Relaxed structures from a DFT study of interstitial Ni at the threading mixed (a+c) dislocation in GaN (P63mc)

They can include metastable forms and reference structures, such as a clean host or a free molecule. Learned potentials proposed many of the starting structures, and made any amorphous part.

The defect in the perfect supercell (Ga336N336Ni, charge +2, net moment 2 μB), relaxed in r2SCAN:
673
Lattice="17.5099 -19.2996 0 20.6935 19.2996 0 0 0 10.3674" pbc="T T T"
Ga 17.51 -17.495 0.011
Ga 22.316 -14.709 0.013
Ga 11.124 -11.94 0
Ga 14.297 -11.93 0.011
Ga 20.723 -11.93 0.011
Ga 23.897 -11.939 0
Ga 12.719 -9.178 0.001
Ga 15.908 -9.161 0.013
Ga 19.113 -9.16 0.013
Ga 22.302 -9.177 0
Ga 14.321 -6.419 0
Ga 17.511 -6.418 0.002
Ga 20.701 -6.418 -0.001
Ga 1.594 -0.94 0
Ga 4.783 -0.931 -0.001
Ga 36.609 -0.94 0
Ga 3.203 1.815 0.013
Ga 6.379 1.832 0.002
Ga 31.824 1.831 0.002
Ga 35 1.814 0.013
Ga 7.975 4.595 -0.001
Ga 30.229 4.594 -0.001
Ga 33.397 4.59 0.013
Ga 15.841 -14.749 0.085
Ga 19.179 -14.749 0.085
Ga 17.51 -11.858 0.085
N 11.139 -11.945 1.95
N 23.881 -11.945 1.95
N 9.549 -9.189 1.948
N 12.731 -9.188 1.95
N 22.289 -9.187 1.95
N 25.472 -9.189 1.948
N 7.957 -6.433 1.947
N 11.14 -6.431 1.948
N 23.88 -6.431 1.948
N 27.063 -6.432 1.946
N 30.246 -6.433 1.945
N 6.367 -3.677 1.948
N 9.55 -3.675 1.948
N 12.734 -3.675 1.948
N 15.918 -3.675 1.949
N 19.102 -3.675 1.949
N 22.287 -3.675 1.947
N 25.471 -3.675 1.946
N 28.654 -3.676 1.946
N 31.837 -3.677 1.947
N 1.592 -0.923 1.95
N 7.959 -0.919 1.949
N 11.143 -0.918 1.948
N 14.326 -0.918 1.947
N 17.51 -0.919 1.946
N 20.694 -0.918 1.946
N 23.878 -0.918 1.946
N 27.062 -0.918 1.946
N 30.245 -0.919 1.948
N 36.612 -0.923 1.949
N 9.552 1.838 1.949
N 12.735 1.838 1.946
N 15.919 1.838 1.945
N 19.102 1.838 1.945
N 22.285 1.838 1.945
N 25.469 1.838 1.946
N 28.652 1.838 1.948
N 11.144 4.595 1.947
N 14.327 4.595 1.945
N 17.51 4.595 1.944
N 20.694 4.595 1.944
N 23.877 4.595 1.945
N 27.06 4.595 1.947
N 9.554 7.353 1.947
N 12.737 7.352 1.945
N 15.919 7.352 1.944
N 19.102 7.351 1.944
N 22.285 7.352 1.944
N 25.467 7.352 1.945
N 28.65 7.353 1.947
N 11.145 10.11 1.946
N 14.328 10.109 1.945
N 17.51 10.108 1.944
N 20.693 10.108 1.944
N 23.876 10.108 1.945
N 27.059 10.109 1.946
N 15.919 12.865 1.945
N 19.102 12.864 1.945
N 22.285 12.864 1.945
N 25.468 12.865 1.946
N 17.51 15.62 1.947
N 20.693 15.621 1.947
N 23.877 15.621 1.948
N 17.51 -17.456 1.956
N 15.914 -14.706 2.002
N 19.106 -14.706 2.003
N 22.287 -14.707 1.963
N 14.331 -11.95 1.956
N 17.51 -11.942 2.003
N 20.689 -11.949 1.956
N 15.921 -9.187 1.963
N 19.1 -9.187 1.963
N 14.326 -6.431 1.952
N 17.51 -6.431 1.955
N 20.695 -6.431 1.952
N 4.776 -0.92 1.952
N 33.428 -0.92 1.951
N 3.187 1.839 1.963
N 6.368 1.838 1.955
N 31.836 1.838 1.954
N 35.017 1.839 1.962
N 7.961 4.596 1.952
N 30.243 4.595 1.951
N 33.427 4.592 1.963
Ga 14.302 -15.637 2.622
Ga 17.51 -15.637 2.621
Ga 20.718 -15.637 2.622
Ga 12.714 -12.869 2.587
Ga 15.907 -12.859 2.622
Ga 19.114 -12.859 2.622
Ga 22.307 -12.868 2.587
Ga 11.132 -10.104 2.589
Ga 14.318 -10.09 2.587
Ga 17.511 -10.081 2.622
Ga 20.702 -10.089 2.587
Ga 23.889 -10.102 2.589
Ga 27.069 -10.107 2.586
Ga 28.656 -7.351 2.584
Ga 9.546 -7.348 2.587
Ga 12.729 -7.341 2.589
Ga 15.916 -7.335 2.596
Ga 19.105 -7.334 2.596
Ga 22.292 -7.34 2.588
Ga 25.475 -7.347 2.586
Ga 4.777 -4.601 2.586
Ga 7.959 -4.595 2.586
Ga 11.141 -4.59 2.587
Ga 14.325 -4.585 2.589
Ga 17.511 -4.584 2.59
Ga 20.696 -4.585 2.588
Ga 23.88 -4.588 2.586
Ga 27.062 -4.593 2.585
Ga 30.243 -4.598 2.585
Ga 35.013 -1.85 2.588
Ga 3.19 -1.849 2.588
Ga 6.373 -1.843 2.589
Ga 9.554 -1.837 2.587
Ga 12.736 -1.834 2.586
Ga 15.919 -1.832 2.586
Ga 19.103 -1.832 2.586
Ga 22.286 -1.833 2.585
Ga 25.468 -1.836 2.585
Ga 28.649 -1.84 2.586
Ga 31.83 -1.845 2.588
Ga 1.604 0.902 2.587
Ga 4.788 0.909 2.596
Ga 7.968 0.916 2.59
Ga 11.148 0.92 2.586
Ga 14.329 0.921 2.585
Ga 17.511 0.922 2.584
Ga 20.693 0.922 2.584
Ga 23.875 0.92 2.584
Ga 27.056 0.918 2.586
Ga 30.235 0.914 2.589
Ga 33.415 0.908 2.596
Ga 36.599 0.902 2.587
Ga 6.384 3.671 2.596
Ga 9.561 3.675 2.588
Ga 12.74 3.676 2.585
Ga 15.921 3.677 2.583
Ga 19.102 3.677 2.583
Ga 22.283 3.676 2.583
Ga 25.464 3.675 2.585
Ga 28.643 3.674 2.588
Ga 31.82 3.67 2.596
Ga 7.973 6.434 2.588
Ga 11.151 6.433 2.585
Ga 14.331 6.433 2.583
Ga 17.511 6.432 2.583
Ga 20.692 6.432 2.583
Ga 23.873 6.432 2.583
Ga 27.053 6.432 2.585
Ga 30.231 6.433 2.588
Ga 12.739 9.19 2.584
Ga 15.92 9.188 2.583
Ga 19.101 9.187 2.583
Ga 22.283 9.187 2.583
Ga 25.465 9.189 2.584
Ga 28.645 9.191 2.586
Ga 14.327 11.944 2.584
Ga 17.509 11.942 2.584
Ga 20.693 11.942 2.584
Ga 23.876 11.943 2.584
Ga 27.058 11.946 2.585
Ga 15.915 14.698 2.585
Ga 19.1 14.696 2.585
Ga 22.286 14.696 2.586
Ga 20.693 17.449 2.589
N 12.718 -12.869 4.538
N 22.302 -12.869 4.538
N 11.139 -10.107 4.542
N 14.321 -10.093 4.538
N 20.699 -10.093 4.538
N 23.881 -10.106 4.542
N 27.064 -10.109 4.538
N 9.55 -7.35 4.539
N 15.918 -7.35 4.55
N 19.102 -7.35 4.549
N 28.654 -7.352 4.537
N 12.732 -7.344 4.541
N 22.289 -7.344 4.54
N 25.471 -7.35 4.539
N 4.778 -4.598 4.538
N 7.959 -4.594 4.539
N 11.142 -4.591 4.539
N 14.327 -4.593 4.541
N 17.51 -4.593 4.542
N 20.694 -4.593 4.541
N 23.879 -4.591 4.538
N 27.061 -4.594 4.538
N 30.244 -4.595 4.538
N 3.188 -1.844 4.54
N 6.369 -1.838 4.541
N 9.551 -1.836 4.54
N 12.735 -1.836 4.539
N 15.919 -1.837 4.539
N 19.102 -1.837 4.539
N 22.285 -1.836 4.538
N 25.469 -1.836 4.537
N 28.652 -1.838 4.539
N 31.835 -1.839 4.541
N 35.015 -1.844 4.54
N 1.603 0.906 4.538
N 4.777 0.919 4.549
N 7.96 0.92 4.543
N 11.144 0.92 4.539
N 14.327 0.919 4.538
N 17.51 0.919 4.537
N 20.694 0.92 4.537
N 23.877 0.92 4.537
N 27.06 0.92 4.538
N 30.244 0.919 4.542
N 33.427 0.919 4.549
N 36.601 0.906 4.537
N 6.369 3.676 4.549
N 9.553 3.676 4.541
N 12.736 3.676 4.538
N 15.919 3.676 4.536
N 19.102 3.676 4.536
N 22.285 3.676 4.536
N 25.468 3.676 4.537
N 28.651 3.675 4.54
N 31.835 3.676 4.549
N 7.967 6.433 4.54
N 11.147 6.432 4.538
N 14.328 6.432 4.536
N 17.511 6.432 4.535
N 20.693 6.432 4.535
N 23.875 6.432 4.536
N 27.057 6.432 4.538
N 30.237 6.432 4.54
N 12.736 9.19 4.537
N 15.919 9.189 4.536
N 19.102 9.189 4.536
N 22.285 9.189 4.536
N 25.468 9.189 4.537
N 28.65 9.19 4.539
N 14.326 11.946 4.537
N 17.509 11.945 4.536
N 20.693 11.945 4.537
N 23.877 11.946 4.537
N 27.061 11.947 4.538
N 15.916 14.701 4.538
N 19.101 14.701 4.538
N 22.286 14.701 4.538
N 20.694 17.457 4.542
N 14.328 -15.622 4.576
N 17.51 -15.635 4.583
N 20.692 -15.622 4.576
N 15.908 -12.86 4.583
N 19.112 -12.86 4.583
N 17.51 -10.111 4.576
Ga 17.51 -17.517 5.141
Ga 14.279 -11.92 5.141
Ga 20.742 -11.919 5.141
Ga 15.914 -14.707 5.19
Ga 19.106 -14.706 5.19
Ga 22.302 -14.703 5.191
Ga 11.118 -11.941 5.178
Ga 17.51 -11.942 5.19
Ga 23.903 -11.94 5.178
Ga 9.539 -9.184 5.178
Ga 12.717 -9.172 5.178
Ga 15.91 -9.175 5.191
Ga 19.111 -9.175 5.191
Ga 22.304 -9.171 5.178
Ga 25.482 -9.183 5.178
Ga 7.954 -6.432 5.178
Ga 11.135 -6.424 5.178
Ga 14.321 -6.422 5.182
Ga 17.511 -6.421 5.184
Ga 20.7 -6.422 5.181
Ga 23.887 -6.422 5.178
Ga 27.067 -6.429 5.177
Ga 30.247 -6.435 5.176
Ga 6.368 -3.68 5.178
Ga 9.549 -3.673 5.178
Ga 12.733 -3.67 5.179
Ga 15.918 -3.668 5.179
Ga 19.104 -3.668 5.179
Ga 22.289 -3.669 5.178
Ga 25.472 -3.671 5.177
Ga 28.653 -3.676 5.177
Ga 31.834 -3.682 5.177
Ga 1.598 -0.944 5.178
Ga 4.781 -0.928 5.181
Ga 7.963 -0.921 5.18
Ga 11.145 -0.917 5.178
Ga 14.328 -0.915 5.177
Ga 17.511 -0.914 5.177
Ga 20.694 -0.915 5.177
Ga 23.877 -0.916 5.176
Ga 27.059 -0.918 5.177
Ga 30.24 -0.923 5.179
Ga 33.422 -0.929 5.181
Ga 36.605 -0.944 5.178
Ga 3.192 1.824 5.191
Ga 6.377 1.834 5.184
Ga 9.558 1.838 5.179
Ga 12.739 1.839 5.177
Ga 15.92 1.84 5.176
Ga 19.102 1.84 5.175
Ga 22.284 1.839 5.176
Ga 25.466 1.838 5.176
Ga 28.646 1.836 5.179
Ga 31.827 1.833 5.184
Ga 35.012 1.823 5.191
Ga 7.972 4.596 5.181
Ga 11.151 4.596 5.178
Ga 14.331 4.595 5.176
Ga 17.511 4.595 5.175
Ga 20.693 4.595 5.175
Ga 23.873 4.595 5.175
Ga 27.053 4.595 5.177
Ga 30.232 4.595 5.181
Ga 33.411 4.595 5.191
Ga 9.565 7.355 5.177
Ga 12.742 7.352 5.176
Ga 15.921 7.351 5.175
Ga 19.102 7.35 5.175
Ga 22.282 7.35 5.175
Ga 25.462 7.351 5.176
Ga 28.639 7.354 5.178
Ga 11.15 10.111 5.176
Ga 14.329 10.107 5.175
Ga 17.511 10.105 5.175
Ga 20.692 10.105 5.175
Ga 23.874 10.106 5.176
Ga 27.054 10.109 5.177
Ga 15.918 12.86 5.176
Ga 19.101 12.858 5.176
Ga 22.284 12.858 5.176
Ga 25.467 12.861 5.177
Ga 17.506 15.61 5.177
Ga 20.693 15.609 5.178
Ga 23.88 15.611 5.178
N 17.51 -17.586 7.1
N 22.281 -14.699 7.147
N 11.114 -11.94 7.132
N 14.218 -11.884 7.1
N 20.802 -11.884 7.1
N 23.906 -11.94 7.132
N 9.542 -9.185 7.131
N 12.714 -9.169 7.133
N 15.916 -9.196 7.147
N 19.104 -9.196 7.147
N 22.307 -9.168 7.132
N 25.479 -9.185 7.131
N 7.955 -6.431 7.13
N 11.135 -6.424 7.131
N 14.325 -6.432 7.135
N 17.51 -6.433 7.138
N 20.696 -6.432 7.135
N 23.886 -6.424 7.131
N 27.065 -6.43 7.13
N 30.247 -6.433 7.129
N 6.366 -3.676 7.131
N 9.548 -3.672 7.131
N 12.734 -3.674 7.132
N 15.918 -3.675 7.133
N 19.102 -3.675 7.132
N 22.287 -3.674 7.131
N 25.473 -3.672 7.13
N 28.655 -3.675 7.13
N 31.837 -3.677 7.13
N 1.6 -0.947 7.132
N 4.775 -0.92 7.135
N 7.958 -0.917 7.133
N 11.143 -0.918 7.131
N 14.327 -0.918 7.13
N 17.51 -0.919 7.13
N 20.694 -0.919 7.129
N 23.878 -0.918 7.129
N 27.062 -0.918 7.13
N 30.245 -0.918 7.132
N 33.428 -0.921 7.135
N 36.604 -0.947 7.132
N 3.177 1.84 7.147
N 6.366 1.839 7.138
N 9.551 1.838 7.133
N 12.735 1.838 7.13
N 15.919 1.838 7.129
N 19.102 1.838 7.128
N 22.285 1.838 7.128
N 25.469 1.838 7.129
N 28.653 1.838 7.132
N 31.837 1.839 7.137
N 35.026 1.84 7.147
N 7.961 4.596 7.135
N 11.145 4.595 7.131
N 14.328 4.595 7.128
N 17.511 4.594 7.128
N 20.693 4.594 7.128
N 23.876 4.595 7.128
N 27.059 4.595 7.13
N 30.243 4.596 7.135
N 33.432 4.6 7.147
N 9.563 7.355 7.13
N 12.739 7.352 7.129
N 15.92 7.351 7.128
N 19.102 7.351 7.127
N 22.284 7.351 7.128
N 25.464 7.352 7.129
N 28.641 7.354 7.13
N 11.148 10.111 7.129
N 14.328 10.108 7.128
N 17.51 10.107 7.128
N 20.693 10.107 7.128
N 23.875 10.108 7.128
N 27.057 10.109 7.129
N 15.918 12.862 7.129
N 19.101 12.861 7.129
N 22.285 12.861 7.129
N 25.468 12.863 7.13
N 17.507 15.612 7.13
N 20.693 15.613 7.13
N 23.88 15.613 7.131
N 15.943 -14.69 7.191
N 19.077 -14.69 7.192
N 17.51 -11.975 7.192
Ga 17.51 -15.838 7.674
Ga 15.733 -12.759 7.675
Ga 19.288 -12.758 7.674
Ga 14.304 -15.637 7.801
Ga 20.716 -15.636 7.801
Ga 12.666 -12.866 7.781
Ga 22.354 -12.865 7.781
Ga 11.122 -10.098 7.771
Ga 17.511 -10.082 7.801
Ga 23.898 -10.097 7.771
Ga 27.073 -10.106 7.769
Ga 14.292 -10.05 7.782
Ga 20.728 -10.049 7.781
Ga 28.657 -7.351 7.768
Ga 9.543 -7.346 7.77
Ga 12.721 -7.328 7.773
Ga 15.916 -7.334 7.777
Ga 19.105 -7.334 7.777
Ga 22.3 -7.327 7.773
Ga 25.478 -7.344 7.77
Ga 4.779 -4.605 7.77
Ga 7.959 -4.594 7.77
Ga 11.139 -4.585 7.771
Ga 14.326 -4.585 7.772
Ga 17.511 -4.584 7.773
Ga 20.696 -4.584 7.771
Ga 23.883 -4.584 7.77
Ga 27.063 -4.592 7.769
Ga 30.243 -4.597 7.769
Ga 3.196 -1.862 7.773
Ga 35.006 -1.863 7.773
Ga 6.373 -1.843 7.772
Ga 9.554 -1.836 7.771
Ga 12.736 -1.833 7.77
Ga 15.919 -1.832 7.77
Ga 19.103 -1.832 7.769
Ga 22.286 -1.832 7.769
Ga 25.469 -1.834 7.769
Ga 28.649 -1.839 7.769
Ga 31.829 -1.845 7.771
Ga 1.626 0.86 7.781
Ga 4.789 0.909 7.777
Ga 7.968 0.916 7.773
Ga 11.148 0.92 7.77
Ga 14.329 0.921 7.769
Ga 17.511 0.922 7.768
Ga 20.693 0.922 7.768
Ga 23.875 0.921 7.768
Ga 27.056 0.919 7.769
Ga 30.236 0.915 7.773
Ga 33.414 0.908 7.777
Ga 36.577 0.86 7.781
Ga 6.384 3.671 7.777
Ga 9.561 3.674 7.771
Ga 12.741 3.676 7.769
Ga 15.921 3.677 7.767
Ga 19.102 3.676 7.767
Ga 22.283 3.676 7.767
Ga 25.463 3.675 7.768
Ga 28.642 3.673 7.771
Ga 31.819 3.67 7.777
Ga 7.988 6.434 7.773
Ga 11.156 6.433 7.769
Ga 14.332 6.432 7.767
Ga 17.512 6.432 7.766
Ga 20.692 6.432 7.766
Ga 23.872 6.432 7.767
Ga 27.048 6.432 7.769
Ga 30.216 6.433 7.773
Ga 12.74 9.19 7.768
Ga 15.92 9.187 7.767
Ga 19.101 9.187 7.767
Ga 22.283 9.187 7.767
Ga 25.463 9.188 7.768
Ga 28.641 9.192 7.77
Ga 14.327 11.943 7.768
Ga 17.509 11.941 7.767
Ga 20.692 11.94 7.768
Ga 23.876 11.942 7.768
Ga 27.058 11.945 7.769
Ga 15.913 14.694 7.769
Ga 19.099 14.692 7.769
Ga 22.287 14.692 7.769
Ga 20.693 17.437 7.771
Ni 17.511 -13.785 8.672
N 14.306 -15.635 9.748
N 17.51 -15.585 9.719
N 20.715 -15.635 9.748
N 12.738 -12.869 9.732
N 15.951 -12.885 9.719
N 19.069 -12.885 9.719
N 22.282 -12.869 9.732
N 11.142 -10.109 9.724
N 14.331 -10.11 9.732
N 17.51 -10.085 9.748
N 20.69 -10.11 9.732
N 23.879 -10.108 9.724
N 27.062 -10.109 9.722
N 9.551 -7.351 9.723
N 25.47 -7.351 9.723
N 28.653 -7.352 9.721
N 12.735 -7.349 9.726
N 15.917 -7.344 9.73
N 19.104 -7.344 9.729
N 22.286 -7.349 9.726
N 4.777 -4.596 9.723
N 7.96 -4.595 9.723
N 11.143 -4.593 9.724
N 14.326 -4.591 9.725
N 17.51 -4.592 9.726
N 20.695 -4.591 9.724
N 23.878 -4.593 9.723
N 27.061 -4.594 9.722
N 30.244 -4.596 9.722
N 3.186 -1.839 9.726
N 6.37 -1.84 9.725
N 9.552 -1.837 9.723
N 12.735 -1.836 9.723
N 15.919 -1.836 9.723
N 19.102 -1.836 9.722
N 22.286 -1.836 9.722
N 25.469 -1.837 9.722
N 28.652 -1.838 9.722
N 31.834 -1.84 9.724
N 35.018 -1.84 9.726
N 1.593 0.923 9.732
N 4.781 0.914 9.73
N 7.961 0.919 9.726
N 11.144 0.919 9.723
N 14.327 0.92 9.721
N 17.51 0.92 9.721
N 20.694 0.92 9.72
N 23.877 0.92 9.721
N 27.06 0.919 9.722
N 30.242 0.918 9.725
N 33.423 0.914 9.729
N 36.611 0.923 9.731
N 6.375 3.675 9.729
N 9.555 3.676 9.724
N 12.736 3.676 9.721
N 15.919 3.676 9.72
N 19.102 3.676 9.72
N 22.285 3.676 9.72
N 25.467 3.676 9.721
N 28.649 3.675 9.724
N 31.829 3.674 9.729
N 7.962 6.433 9.726
N 11.145 6.433 9.722
N 14.328 6.433 9.72
N 17.51 6.432 9.719
N 20.693 6.432 9.719
N 23.876 6.432 9.72
N 27.059 6.432 9.722
N 30.242 6.432 9.726
N 12.735 9.19 9.721
N 15.918 9.189 9.72
N 19.102 9.189 9.72
N 22.285 9.189 9.72
N 25.468 9.19 9.721
N 28.652 9.19 9.723
N 14.326 11.946 9.721
N 17.51 11.946 9.72
N 20.693 11.946 9.72
N 23.877 11.946 9.721
N 27.061 11.947 9.722
N 15.917 14.703 9.722
N 19.101 14.703 9.722
N 22.286 14.703 9.722
N 20.694 17.46 9.724
Ga 9.541 -9.185 10.363
Ga 25.48 -9.184 10.362
Ga 7.955 -6.432 10.362
Ga 11.136 -6.426 10.364
Ga 23.885 -6.425 10.363
Ga 27.066 -6.43 10.361
Ga 30.246 -6.435 10.36
Ga 6.369 -3.681 10.362
Ga 9.55 -3.674 10.362
Ga 12.733 -3.67 10.363
Ga 15.918 -3.668 10.364
Ga 19.104 -3.667 10.363
Ga 22.289 -3.669 10.362
Ga 25.472 -3.672 10.361
Ga 28.653 -3.677 10.361
Ga 31.834 -3.682 10.362
Ga 7.964 -0.922 10.364
Ga 11.145 -0.917 10.362
Ga 14.328 -0.915 10.361
Ga 17.511 -0.914 10.361
Ga 20.695 -0.915 10.36
Ga 23.877 -0.916 10.36
Ga 27.059 -0.919 10.361
Ga 30.239 -0.923 10.363
Ga 33.42 -0.932 10.366
Ga 9.559 1.837 10.364
Ga 12.739 1.839 10.361
Ga 15.92 1.84 10.36
Ga 19.102 1.84 10.359
Ga 22.284 1.839 10.359
Ga 25.465 1.838 10.36
Ga 28.645 1.836 10.363
Ga 11.151 4.596 10.362
Ga 14.331 4.596 10.359
Ga 17.511 4.595 10.359
Ga 20.693 4.595 10.358
Ga 23.873 4.595 10.359
Ga 27.053 4.595 10.361
Ga 9.563 7.355 10.363
Ga 12.741 7.353 10.36
Ga 15.921 7.351 10.359
Ga 19.102 7.35 10.358
Ga 22.283 7.351 10.359
Ga 25.463 7.352 10.36
Ga 28.642 7.354 10.363
Ga 11.149 10.111 10.36
Ga 14.329 10.107 10.359
Ga 17.511 10.106 10.359
Ga 20.692 10.105 10.359
Ga 23.874 10.106 10.359
Ga 27.055 10.109 10.361
Ga 15.918 12.861 10.36
Ga 19.101 12.859 10.36
Ga 22.284 12.859 10.36
Ga 25.467 12.862 10.361
Ga 17.507 15.612 10.363
Ga 20.693 15.611 10.362
Ga 23.878 15.613 10.363
